Relaxed crystal structures

Ra2Ru2O7 (R-3m), relaxed in r2SCAN:
{"group": "R-3m", "cell": {"a": 7.683, "c": 18.858}, "sites": [["Ra", "3a", 0, 0, 0], ["Ra", "9d", 0.5, 0, 0.5], ["Ru", "3b", 0, 0, 0.5], ["Ru", "9e", 0.5, 0, 0], ["O", "6c", 0, 0, 0.116], ["O", "18h", 0.122, 0.878, 0.436], ["O", "18h", 0.1215, 0.8785, 0.6871]]}

Ba2Fe2O7 (R3m), relaxed in r2SCAN:
{"group": "R3m", "cell": {"a": 7.241, "c": 23.077}, "sites": [["Ba", "3a", 0, 0, 0], ["Ba", "9b", 0.1614, 0.8386, 0.8213], ["Fe", "3a", 0, 0, 0.4908], ["Fe", "9b", 0.1605, 0.8395, 0.3615], ["O", "3a", 0, 0, 0.112], ["O", "3a", 0, 0, 0.8941], ["O", "9b", 0.1213, 0.8787, 0.6956], ["O", "9b", 0.1297, 0.8703, 0.4336], ["O", "9b", 0.2139, 0.7861, 0.0067], ["O", "9b", 0.2153, 0.7847, 0.1926]]}

Ca2Fe2O7 (Fd-3m), relaxed in r2SCAN:
{"group": "Fd-3m", "origin": 2, "cell": {"a": 9.845}, "sites": [["Ca", "16c", 0, 0, 0], ["Fe", "16d", 0.5, 0.5, 0.5], ["O", "8a", 0.125, 0.125, 0.125], ["O", "48f", 0.4336, 0.125, 0.125]]}

Ca2Fe2O7 (Fd-3m), relaxed in r2SCAN+U:
{"group": "Fd-3m", "origin": 2, "cell": {"a": 9.927}, "sites": [["Ca", "16c", 0, 0, 0], ["Fe", "16d", 0.5, 0.5, 0.5], ["O", "8a", 0.125, 0.125, 0.125], ["O", "48f", 0.4306, 0.125, 0.125]]}

Sr2Fe2O7 (Fd-3m), relaxed in r2SCAN:
{"group": "Fd-3m", "origin": 2, "cell": {"a": 10.156}, "sites": [["Sr", "16c", 0, 0, 0], ["Fe", "16d", 0.5, 0.5, 0.5], ["O", "8a", 0.125, 0.125, 0.125], ["O", "48f", 0.4383, 0.125, 0.125]]}
